Relaxed surfaces of U2SeB2O11 (P-1)

Miller indices refer to the conventional cell with roughly a = 21.4 Å, b = 10.7 Å, c = 4.2 Å, alpha = 78.6°, beta = 89.7°, gamma = 92.0°. A slab's termination, or an adsorbate's site, needn't be the most stable one. Unless it was free, the lattice is the bulk crystal's, which may come from another functional.

A (100) slab (8 B, 44 O, 4 Se and 8 U atoms), relaxed in r2SCAN+D4 with the first 32 atoms held:
64
Lattice="4.2099 0 0 -2.0912 10.519 0 0 0 34.1473" pbc="T T F"
O 2.004 6.688 12.897
O 2.021 9.619 13.001
O 2.336 3.466 13.384
B 1.614 2.298 13.526
O 0.234 2.41 13.476
B -0.492 3.578 13.506
O 2.065 1.081 13.797
O -0.056 4.793 13.822
U 4.096 0.029 14.492
U 1.991 5.847 14.451
O -0.153 6.863 15.165
O -0.141 9.577 15.268
O 1.865 8.186 15.634
O -0.127 0.981 15.987
O 1.98 4.92 15.959
Se 0.243 8.184 16.176
O 1.975 6.766 18.197
O 1.982 9.61 18.283
O 0.211 2.436 18.659
O 2.316 3.485 18.703
B 1.59 2.318 18.764
B -0.514 3.602 18.786
O 2.031 1.092 19.026
O -0.071 4.818 19.072
U 4.073 0.064 19.746
U 1.962 5.898 19.725
O -0.184 6.945 20.376
O -0.156 9.638 20.56
O 1.838 8.205 20.957
O -0.129 1.103 21.184
O 1.938 4.99 21.246
Se 0.199 8.218 21.452
Se 1.694 2.522 7.718
O -0.074 5.546 7.871
O 2.034 9.691 7.863
O 0.039 2.489 8.139
O 2.045 1.059 8.502
O 2.057 3.694 8.902
U 4.113 0.122 9.345
U -0.087 4.799 9.468
O 1.957 5.899 10.015
O -0.157 9.612 10.064
B 2.398 7.112 10.321
B 0.294 8.39 10.316
O -0.429 7.22 10.425
O 1.674 8.28 10.378
O -0.11 1.098 10.808
O -0.1 4.054 11.069
Se 1.471 2.708 23.194
O -0.265 5.86 23.407
O 1.8 9.797 23.433
O -0.169 2.701 23.694
O 1.828 1.255 24.028
O 1.856 3.934 24.324
U 3.899 0.336 24.86
U -0.291 4.994 24.953
O 1.745 6.12 25.546
O -0.356 9.808 25.576
B 2.193 7.323 25.852
B 0.09 8.597 25.868
O -0.635 7.43 25.975
O 1.469 8.489 26.015
O 3.891 1.257 26.349
O -0.308 4.237 26.532

A (100) slab (8 B, 44 O, 4 Se and 8 U atoms), relaxed in r2SCAN+D4 with the first 32 atoms held:
64
Lattice="4.2099 0 0 -2.0912 10.519 0 0 0 34.2604" pbc="T T F"
O 1.975 6.766 13.01
O 1.982 9.61 13.096
O 0.211 2.436 13.472
O 2.316 3.485 13.516
B 1.59 2.318 13.577
B -0.514 3.602 13.599
O 2.031 1.092 13.839
O -0.071 4.818 13.885
U 1.962 5.898 14.538
U 4.073 0.064 14.559
O -0.184 6.945 15.189
O -0.156 9.638 15.373
O 1.838 8.205 15.77
O -0.129 1.103 15.998
O 1.938 4.99 16.059
Se 0.199 8.218 16.265
Se 1.501 2.687 17.995
O -0.239 5.914 18.201
O 1.829 9.802 18.263
O -0.139 2.699 18.49
O 1.856 1.266 18.888
O 1.884 3.96 19.071
U 3.927 0.322 19.701
U -0.263 5.006 19.722
O 1.77 6.087 20.375
O -0.331 9.813 20.421
B 2.213 7.303 20.662
O -0.616 7.42 20.744
B 0.11 8.587 20.683
O 1.488 8.469 20.789
O 3.927 1.294 21.165
O -0.275 4.139 21.25
O 2.033 9.706 7.629
O 2.036 6.696 7.847
O 0.248 2.399 8.179
O 2.354 3.46 8.194
B 1.629 2.291 8.308
B -0.476 3.562 8.336
O 2.077 1.079 8.578
O -0.026 4.76 8.665
U 2.021 10.49 9.194
U 2.021 5.811 9.359
O -0.13 9.458 9.864
O -0.118 6.761 10.174
O 1.888 8.192 10.441
O -0.107 0.854 10.733
O 2.014 4.8 10.815
Se 0.263 8.219 10.976
Se 1.436 2.686 23.285
O -0.314 6.105 23.445
O 1.807 10.051 23.527
O -0.189 2.713 23.82
O 1.818 4.144 24.087
O 1.829 1.446 24.396
U -0.321 5.093 24.901
U 3.888 0.415 25.066
O 1.726 6.145 25.595
O -0.377 9.826 25.682
B 2.176 7.343 25.924
B 0.071 8.614 25.953
O -0.654 7.445 26.066
O 1.451 8.505 26.082
O -0.336 4.209 26.413
O 3.877 1.199 26.632
